Relaxed structures: Fd-3m ZrW2(111) on Pa-3 RuTe2(111)

3 cells of ZrW2(111) on 1 of RuTe2(111), with [1-21] along [10-1]; the film is strained by −2.6% and −2.6% in the plane and +1.8% along its normal. The learned potential PET-MAD placed the film on the substrate, for up to three pairs of terminations. DFT then relaxed up to 6 Å on each side of the interface, with the rest of the substrate held and the rest of the film rigid, and the same atoms of each slab alone.

The interface (24 Ru, 48 Te, 36 W and 18 Zr atoms), relaxed in r2SCAN+rVV10:
126
Lattice="9.0749 0 0 -4.5375 7.8591 0 0 0 48" pbc="T T F"
Te 2.748 0.969 7.002
Te 6.856 1.879 7.008
Te 4.003 4.989 7.012
Te 0.001 5.24 7.714
Ru 4.535 2.616 8.223
Ru 0.043 2.588 8.306
Ru -2.313 6.524 8.306
Ru 2.272 6.61 8.305
Te -4.535 7.857 8.739
Te 5.633 0.664 9.615
Te 2.293 2.647 9.608
Te 5.686 4.546 9.608
Te -1.074 3.244 10.523
Te 2.266 5.306 10.518
Te -1.191 7.167 10.523
Te 0 0.002 11.527
Ru 2.269 1.31 11.921
Ru 6.806 1.31 11.921
Ru 0 5.239 11.921
Ru 4.537 5.239 11.921
Te 4.537 2.62 12.363
Te 1.151 3.284 13.303
Te -2.269 5.22 13.303
Te 1.118 7.214 13.303
Te 2.269 0.019 14.243
Te 7.924 1.955 14.243
Te 3.42 5.885 14.243
Te 4.537 2.62 15.183
Ru 0 0 15.625
Ru 4.537 0 15.625
Ru -2.269 3.93 15.625
Ru 2.269 3.93 15.625
Te 0 5.239 16.068
Te 1.118 1.974 17.008
Te -3.386 5.904 17.008
Te 2.269 7.84 17.008
Te 3.42 0.645 17.948
Te 6.806 2.639 17.948
Te 3.386 4.575 17.948
Te 0 5.239 18.888
Ru 0 2.62 19.33
Ru 4.537 2.62 19.33
Ru -2.269 6.549 19.33
Ru 2.269 6.549 19.33
Te 0 0 19.773
Te 5.688 0.665 20.713
Te 2.269 2.6 20.713
Te 5.655 4.594 20.713
Te -1.118 3.265 21.653
Te 2.269 5.259 21.653
Te -1.151 7.195 21.653
Te 0 0 22.593
Ru 2.257 1.302 23.043
Ru 6.819 1.305 23.044
Ru -0.001 5.239 23.032
Ru 4.536 5.255 23.046
Te 4.538 2.62 23.515
Te 1.191 3.293 24.378
Te -2.281 5.178 24.385
Te 1.083 7.248 24.383
Te 2.194 0.014 25.377
Te 7.965 1.897 25.378
Te 3.448 5.95 25.374
Te 4.534 2.62 26.527
Ru -2.19 3.813 26.697
Ru 2.321 4.052 26.675
Ru -0.145 7.848 26.694
Te -0.003 5.239 26.967
Ru 4.533 7.856 26.981
Te 6.515 0.033 28.027
Te 1.328 2.201 28.031
Te 5.766 5.62 28.029
W 3.803 1.27 29.346
W 6.056 2.63 29.329
W 3.753 3.919 29.318
W -0.802 3.904 29.387
W 1.547 5.198 29.359
W -0.766 6.578 29.38
W -0.762 1.341 29.512
W 3.749 6.528 29.537
W -2.996 7.852 29.521
Zr 1.529 2.645 31.109
Zr 6.058 5.201 31.114
Zr 1.476 7.853 31.116
W 4.534 2.615 31.637
W -0.004 5.234 31.654
W 4.535 7.853 31.709
Zr 7.554 2.618 32.204
Zr 3.018 5.226 32.204
Zr -1.51 7.853 32.205
W 0.754 1.308 33.921
W 5.291 1.304 33.893
W 3.021 2.613 33.89
W 0.753 3.922 33.896
W 5.291 3.921 33.897
W -1.518 5.233 33.898
W 0.75 6.544 33.901
W 5.288 6.537 33.92
W 3.015 7.85 33.92
Zr 7.559 2.616 35.591
Zr 3.022 5.236 35.591
Zr -1.515 7.855 35.591
W 1.509 2.617 36.156
W 6.047 5.236 36.156
W 1.509 7.856 36.156
Zr 4.535 2.617 36.703
Zr -0.003 5.237 36.703
Zr 4.535 7.856 36.703
W 4.538 0 38.393
W 2.264 1.314 38.392
W 6.803 1.306 38.391
W 0 2.619 38.393
W 2.265 3.925 38.391
W 6.802 3.933 38.392
W 4.538 5.239 38.393
W -2.272 6.545 38.391
W 2.264 6.553 38.392
Zr 0 0.004 40.028
Zr 4.538 2.623 40.028
Zr 0 5.243 40.028
W 7.559 2.619 40.551
W 3.021 5.239 40.551
W -1.516 7.858 40.551
Zr 1.514 2.619 41.038
Zr -3.024 5.239 41.038
Zr 1.514 7.858 41.038

The slab of Pa-3 RuTe2(111) alone (24 Ru and 48 Te atoms), relaxed in r2SCAN+rVV10:
72
Lattice="9.0749 0 0 -4.5375 7.8591 0 0 0 34.56" pbc="T T F"
Te 2.748 0.969 6.801
Te 6.856 1.879 6.807
Te 4.003 4.989 6.811
Te 0.001 5.24 7.513
Ru 4.535 2.616 8.022
Ru 0.043 2.588 8.105
Ru -2.313 6.524 8.105
Ru 2.272 6.61 8.104
Te -4.535 7.857 8.539
Te 5.633 0.664 9.414
Te 2.293 2.647 9.407
Te 5.686 4.546 9.407
Te -1.074 3.244 10.323
Te 2.266 5.306 10.317
Te -1.191 7.167 10.322
Te 0 0.002 11.326
Ru 2.269 1.31 11.72
Ru 6.806 1.31 11.72
Ru 0 5.239 11.72
Ru 4.537 5.239 11.72
Te 4.537 2.62 12.162
Te 1.151 3.284 13.102
Te -2.269 5.22 13.102
Te 1.118 7.214 13.102
Te 2.269 0.019 14.042
Te 7.924 1.955 14.042
Te 3.42 5.885 14.042
Te 4.537 2.62 14.982
Ru 0 0 15.425
Ru 4.537 0 15.425
Ru -2.269 3.93 15.425
Ru 2.269 3.93 15.425
Te 0 5.239 15.867
Te 1.118 1.974 16.807
Te -3.386 5.904 16.807
Te 2.269 7.84 16.807
Te 3.42 0.645 17.747
Te 6.806 2.639 17.747
Te 3.386 4.575 17.747
Te 0 5.239 18.687
Ru 0 2.62 19.129
Ru 4.537 2.62 19.129
Ru -2.269 6.549 19.129
Ru 2.269 6.549 19.129
Te 0 0 19.572
Te 5.688 0.665 20.512
Te 2.269 2.6 20.512
Te 5.655 4.594 20.512
Te -1.118 3.265 21.452
Te 2.269 5.259 21.452
Te -1.151 7.195 21.452
Te 0 0 22.391
Ru 2.264 1.307 22.832
Ru 6.811 1.308 22.833
Ru 0 5.24 22.843
Ru 4.539 5.244 22.832
Te 4.54 2.62 23.223
Te 1.2 3.318 24.229
Te -2.26 5.159 24.229
Te 1.058 7.244 24.235
Te -1.094 1.956 25.141
Te 3.386 5.926 25.134
Te -2.308 7.828 25.136
Te 4.537 2.63 26.016
Ru 4.469 0.054 26.476
Ru 6.809 3.875 26.461
Ru 2.32 3.957 26.456
Ru 4.517 7.831 26.563
Te 0.004 5.238 27.087
Te 6.749 0.712 27.698
Te 1.832 1.621 27.706
Te 5.098 5.487 27.723

The strained slab of Fd-3m ZrW2(111) alone (36 W and 18 Zr atoms), relaxed in r2SCAN+rVV10:
54
Lattice="9.0749 0 0 -4.5375 7.8591 0 0 0 25.6" pbc="T T F"
W 1.516 0.014 6.993
W 3.763 1.276 7.016
W 8.295 1.318 6.993
W 6.053 2.634 6.993
W -0.775 3.896 7.016
W 3.757 3.938 6.993
W 1.516 5.254 6.993
W 3.763 6.516 7.016
W -0.78 6.557 6.993
Zr 1.497 2.612 8.529
Zr 6.034 5.232 8.529
Zr 1.497 7.852 8.529
W 4.522 2.612 9.192
W -0.016 5.232 9.192
W 4.522 7.852 9.192
Zr 7.546 2.612 9.704
Zr 3.009 5.232 9.704
Zr -1.529 7.851 9.704
W 0.744 1.309 11.411
W 5.28 1.303 11.414
W 3.008 2.615 11.414
W 0.743 3.923 11.414
W 5.281 3.929 11.411
W -1.529 5.235 11.414
W 0.744 6.548 11.411
W 5.28 6.543 11.414
W 3.008 7.855 11.414
Zr 3.013 0 13.104
Zr 7.55 2.62 13.104
Zr 3.013 5.24 13.104
W 6.037 0.001 13.669
W 1.5 2.621 13.669
W 6.037 5.24 13.669
Zr 9.063 0.001 14.216
Zr 4.525 2.621 14.216
Zr -0.012 5.241 14.216
W 4.528 0.004 15.906
W 2.255 1.318 15.905
W 6.793 1.31 15.905
W -0.009 2.623 15.906
W 2.256 3.93 15.905
W 6.792 3.937 15.905
W 4.528 5.243 15.906
W -2.282 6.549 15.905
W 2.255 6.557 15.905
Zr 9.066 0.008 17.541
Zr 4.529 2.627 17.541
Zr -0.009 5.247 17.541
W 3.012 0.003 18.064
W 7.549 2.623 18.064
W 3.012 5.243 18.064
Zr 6.042 0.003 18.55
Zr 1.504 2.623 18.55
Zr 6.042 5.243 18.55

The interface (24 Ru, 48 Te, 36 W and 18 Zr atoms), relaxed in r2SCAN+rVV10:
126
Lattice="9.0749 0 0 -4.5375 7.8591 0 0 0 48" pbc="T T F"
Te 5.974 0.537 6.664
Te 3.188 0.649 7.096
Te 3.909 4.908 7.295
Te -0.008 5.193 8.067
Ru 2.209 6.644 8.534
Ru 4.409 2.576 8.556
Ru -2.262 6.506 8.593
Ru 0.085 2.693 8.719
Te 0.005 0.081 8.896
Te 2.282 2.634 9.941
Te 5.649 4.543 9.893
Te 5.65 0.698 9.96
Te 2.275 5.318 10.845
Te -1.184 7.161 10.835
Te -1.097 3.257 10.891
Te 4.536 7.851 11.776
Ru 2.269 1.31 12.243
Ru 6.806 1.31 12.243
Ru 0 5.239 12.243
Ru 4.537 5.239 12.243
Te 4.537 2.62 12.686
Te 1.151 3.284 13.625
Te -2.269 5.22 13.625
Te 1.118 7.214 13.625
Te 2.269 0.019 14.565
Te 7.924 1.955 14.565
Te 3.42 5.885 14.565
Te 4.537 2.62 15.505
Ru 0 0 15.948
Ru 4.537 0 15.948
Ru -2.269 3.93 15.948
Ru 2.269 3.93 15.948
Te 0 5.239 16.39
Te 1.118 1.974 17.33
Te -3.386 5.904 17.33
Te 2.269 7.84 17.33
Te 3.42 0.645 18.27
Te 6.806 2.639 18.27
Te 3.386 4.575 18.27
Te 0 5.239 19.21
Ru 0 2.62 19.652
Ru 4.537 2.62 19.652
Ru -2.269 6.549 19.652
Ru 2.269 6.549 19.652
Te 0 0 20.095
Te 5.688 0.665 21.035
Te 2.269 2.6 21.035
Te 5.655 4.594 21.035
Te -1.118 3.265 21.975
Te 2.269 5.259 21.975
Te -1.151 7.195 21.975
Te 0 0 22.915
Ru 2.257 1.301 23.365
Ru 6.819 1.306 23.366
Ru 0 5.239 23.355
Ru 4.536 5.256 23.368
Te 4.538 2.621 23.841
Te 1.197 3.298 24.706
Te -2.28 5.169 24.71
Te 1.079 7.25 24.71
Te 2.183 0.006 25.695
Te 7.976 1.888 25.695
Te 3.453 5.962 25.694
Te 4.533 2.617 26.841
Ru -2.178 3.794 27.016
Ru 2.33 4.078 27.002
Ru -0.165 7.842 27.015
Ru 9.072 0 27.284
Te -0.009 5.239 27.293
Te 6.48 0.043 28.378
Te 1.357 2.23 28.375
Te 5.773 5.581 28.372
W 3.761 3.899 29.644
W 3.799 1.286 29.684
W 6.035 2.654 29.66
W -0.78 3.907 29.722
W 1.523 5.201 29.691
W -0.734 6.565 29.723
W -0.737 1.318 29.826
W -3.02 7.838 29.826
W 3.757 6.546 29.872
Zr 1.534 2.648 31.445
Zr 6.06 5.2 31.451
Zr 1.478 7.854 31.454
W 7.548 2.609 32.016
W 3.026 5.228 32.022
W -1.513 7.851 32.021
Zr 4.535 2.615 32.507
Zr 0 5.232 32.529
Zr 4.535 7.853 32.55
W 2.27 1.31 34.24
W 6.797 1.307 34.246
W 0.002 2.618 34.243
W 2.268 3.925 34.247
W 6.804 3.921 34.244
W 4.54 5.232 34.243
W 2.264 6.548 34.246
W -0.004 7.851 34.246
W -2.267 6.538 34.251
Zr 4.533 2.611 35.932
Zr -0.004 5.231 35.932
Zr 4.533 7.85 35.932
W 1.509 2.61 36.496
W 6.046 5.23 36.496
W 1.509 7.85 36.496
Zr 7.559 2.61 37.044
Zr 3.022 5.23 37.044
Zr -1.516 7.85 37.044
W 0.757 1.302 38.734
W 5.295 1.296 38.733
W 3.02 2.61 38.732
W 0.758 3.916 38.733
W 5.294 3.921 38.734
W -1.517 5.23 38.732
W 0.757 6.541 38.734
W 5.295 6.535 38.733
W 3.02 7.85 38.732
Zr 7.567 2.61 40.369
Zr 3.029 5.23 40.369
Zr -1.508 7.849 40.369
W 4.536 2.608 40.892
W -0.002 5.228 40.892
W 4.536 7.848 40.892
Zr 1.513 2.613 41.378
Zr 6.051 5.233 41.378
Zr 1.513 7.852 41.378

The slab of Pa-3 RuTe2(111) alone (24 Ru and 48 Te atoms), relaxed in r2SCAN+rVV10:
72
Lattice="9.0749 0 0 -4.5375 7.8591 0 0 0 35.84" pbc="T T F"
Te 5.974 0.537 7.111
Te 3.188 0.649 7.542
Te 3.909 4.908 7.741
Te -0.008 5.193 8.513
Ru 4.409 2.576 9.002
Ru -2.262 6.506 9.039
Ru 2.209 6.644 8.98
Ru 0.085 2.693 9.166
Te 0.005 0.081 9.342
Te 5.649 4.543 10.34
Te 5.65 0.698 10.406
Te 2.282 2.634 10.388
Te -1.097 3.257 11.338
Te 2.275 5.318 11.291
Te -1.184 7.161 11.282
Te 4.536 7.851 12.222
Ru 2.269 1.31 12.689
Ru 6.806 1.31 12.689
Ru 0 5.239 12.689
Ru 4.537 5.239 12.689
Te 4.537 2.62 13.132
Te 1.151 3.284 14.072
Te -2.269 5.22 14.072
Te 1.118 7.214 14.072
Te 2.269 0.019 15.011
Te 7.924 1.955 15.011
Te 3.42 5.885 15.011
Te 4.537 2.62 15.951
Ru 0 0 16.394
Ru 4.537 0 16.394
Ru -2.269 3.93 16.394
Ru 2.269 3.93 16.394
Te 0 5.239 16.837
Te 1.118 1.974 17.776
Te -3.386 5.904 17.776
Te 2.269 7.84 17.776
Te 3.42 0.645 18.716
Te 6.806 2.639 18.716
Te 3.386 4.575 18.716
Te 0 5.239 19.656
Ru 0 2.62 20.099
Ru 4.537 2.62 20.099
Ru -2.269 6.549 20.099
Ru 2.269 6.549 20.099
Te 0 0 20.542
Te 5.688 0.665 21.481
Te 2.269 2.6 21.481
Te 5.655 4.594 21.481
Te -1.118 3.265 22.421
Te 2.269 5.259 22.421
Te -1.151 7.195 22.421
Te 0 0 23.361
Ru 2.264 1.307 23.801
Ru 6.811 1.308 23.802
Ru 0 5.24 23.812
Ru 4.538 5.244 23.802
Te 4.54 2.62 24.194
Te 1.199 3.317 25.198
Te -2.26 5.16 25.198
Te 1.059 7.244 25.204
Te -1.094 1.956 26.111
Te 3.386 5.924 26.104
Te -2.308 7.829 26.105
Te 4.537 2.63 26.986
Ru 4.47 0.054 27.445
Ru 6.809 3.877 27.43
Ru 2.318 3.956 27.424
Ru 4.516 7.83 27.533
Te 0.004 5.237 28.056
Te 6.749 0.707 28.668
Te 1.83 1.622 28.676
Te 5.103 5.489 28.694

The interface (24 Ru, 48 Te, 36 W and 18 Zr atoms), relaxed in r2SCAN+rVV10:
126
Lattice="9.0749 0 0 -4.5375 7.8591 0 0 0 48" pbc="T T F"
Te 5.974 0.537 6.694
Te 3.188 0.649 7.125
Te 3.909 4.908 7.324
Te -0.008 5.193 8.096
Ru 4.409 2.576 8.585
Ru -2.262 6.506 8.622
Ru 2.209 6.644 8.563
Ru 0.085 2.693 8.749
Te 0.005 0.081 8.926
Te 5.649 4.543 9.923
Te 5.65 0.698 9.99
Te 2.282 2.634 9.971
Te -1.097 3.257 10.921
Te 2.275 5.318 10.874
Te -1.184 7.161 10.865
Te 4.536 7.851 11.805
Ru 2.269 1.31 12.272
Ru 6.806 1.31 12.272
Ru 0 5.239 12.272
Ru 4.537 5.239 12.272
Te 4.537 2.62 12.715
Te 1.151 3.284 13.655
Te -2.269 5.22 13.655
Te 1.118 7.214 13.655
Te 2.269 0.019 14.595
Te 7.924 1.955 14.595
Te 3.42 5.885 14.595
Te 4.537 2.62 15.534
Ru 0 0 15.977
Ru 4.537 0 15.977
Ru -2.269 3.93 15.977
Ru 2.269 3.93 15.977
Te 0 5.239 16.42
Te 1.118 1.974 17.36
Te -3.386 5.904 17.36
Te 2.269 7.84 17.36
Te 3.42 0.645 18.299
Te 6.806 2.639 18.299
Te 3.386 4.575 18.299
Te 0 5.239 19.239
Ru 0 2.62 19.682
Ru 4.537 2.62 19.682
Ru -2.269 6.549 19.682
Ru 2.269 6.549 19.682
Te 0 0 20.125
Te 5.688 0.665 21.064
Te 2.269 2.6 21.064
Te 5.655 4.594 21.064
Te -1.118 3.265 22.004
Te 2.269 5.259 22.004
Te -1.151 7.195 22.004
Te 0 0 22.944
Ru 2.27 1.31 23.406
Ru 6.808 1.309 23.385
Ru 0.003 5.238 23.377
Ru 4.537 5.236 23.392
Te 4.539 2.615 23.898
Te -2.26 5.179 24.745
Te 1.077 7.237 24.746
Te 1.187 3.313 24.76
Te 7.921 1.937 25.681
Te 3.401 5.89 25.678
Te -2.288 7.841 25.703
Te 4.53 2.627 26.981
Ru 6.847 3.833 27.112
Ru 2.314 4.019 27.053
Ru -0.107 7.838 27.136
Ru 4.483 7.784 27.089
Te 0.034 5.252 27.524
Te 1.177 2.031 28.162
Te 6.678 0.272 28.306
Te -3.281 5.823 28.309
Zr 3.574 0.968 29.631
Zr -1.151 3.562 29.691
Zr 3.435 6.159 29.858
W 4.971 3.572 29.991
W 0.442 6.239 30.051
W 0.338 0.812 30.283
Zr 1.95 3.586 30.769
Zr 6.485 0.991 30.996
Zr -2.545 6.217 30.97
W 1.962 0.969 32.432
W -0.316 2.278 32.446
W 4.215 2.282 32.371
W 6.475 3.594 32.427
W -0.308 4.891 32.386
W 4.214 4.869 32.42
W 1.94 6.184 32.443
W -0.297 7.513 32.431
W 4.216 7.493 32.502
Zr 1.952 3.577 34.098
Zr -2.575 6.199 34.141
Zr 6.484 0.97 34.153
W 3.466 0.969 34.677
W -1.064 3.591 34.681
W 3.467 6.192 34.697
Zr 0.44 0.96 35.252
Zr 4.977 3.579 35.252
Zr 0.44 6.199 35.252
W 4.978 0.96 36.931
W 2.712 2.266 36.932
W 7.248 2.269 36.932
W 0.44 3.579 36.931
W -1.825 4.886 36.932
W 2.711 4.889 36.932
W 4.978 6.199 36.931
W -1.827 7.508 36.932
W 2.712 7.506 36.932
Zr 0.442 0.957 38.611
Zr 4.979 3.577 38.611
Zr 0.442 6.197 38.611
W 6.494 0.958 39.147
W 1.957 3.577 39.147
W -2.581 6.197 39.147
Zr 3.468 0.957 39.783
Zr -1.069 3.577 39.783
Zr 3.468 6.196 39.783
W 8.026 0.959 41.309
W 1.196 2.248 41.306
W 5.727 2.28 41.307
W 3.489 3.579 41.309
W 1.19 4.899 41.307
W 5.733 4.867 41.306
W -1.048 6.199 41.309
W -3.348 7.519 41.307
W 1.196 7.487 41.306

The strained slab of Fd-3m ZrW2(111) alone (36 W and 18 Zr atoms), relaxed in r2SCAN+rVV10:
54
Lattice="9.0749 0 0 -4.5375 7.8591 0 0 0 25.6" pbc="T T F"
Zr 3.505 0.959 7.001
Zr -1.032 3.579 7.001
Zr 3.505 6.199 7.001
W 0.478 0.956 7.481
W 5.016 3.576 7.481
W 0.478 6.195 7.481
Zr 6.527 0.954 8.072
Zr 1.99 3.573 8.072
Zr -2.548 6.193 8.072
W 1.989 0.953 9.695
W -0.28 2.263 9.695
W 4.253 2.255 9.688
W 6.527 3.573 9.695
W -0.284 4.875 9.688
W 4.258 4.883 9.695
W 1.989 6.192 9.695
W -0.28 7.502 9.695
W 4.253 7.495 9.688
Zr 6.521 0.943 11.361
Zr 1.983 3.562 11.361
Zr -2.554 6.182 11.361
W 3.497 0.945 11.928
W -1.04 3.564 11.928
W 3.497 6.184 11.928
Zr 0.468 0.939 12.495
Zr 5.005 3.559 12.495
Zr 0.468 6.179 12.495
W 5.006 0.939 14.174
W 2.741 2.246 14.175
W 7.277 2.249 14.175
W 0.469 3.559 14.174
W -1.797 4.865 14.175
W 2.739 4.868 14.175
W 5.006 6.178 14.174
W -1.798 7.488 14.175
W 2.741 7.485 14.175
Zr 0.47 0.937 15.854
Zr 5.008 3.556 15.854
Zr 0.47 6.176 15.854
W 6.522 0.937 16.39
W 1.985 3.557 16.39
W -2.552 6.176 16.39
Zr 3.496 0.936 17.026
Zr -1.041 3.556 17.026
Zr 3.496 6.176 17.026
W 1.224 2.227 18.549
W 5.762 4.847 18.549
W 1.224 7.467 18.549
W 8.055 0.939 18.552
W 5.755 2.259 18.55
W 3.517 3.559 18.552
W 1.218 4.879 18.55
W -1.02 6.178 18.552
W -3.319 7.499 18.55
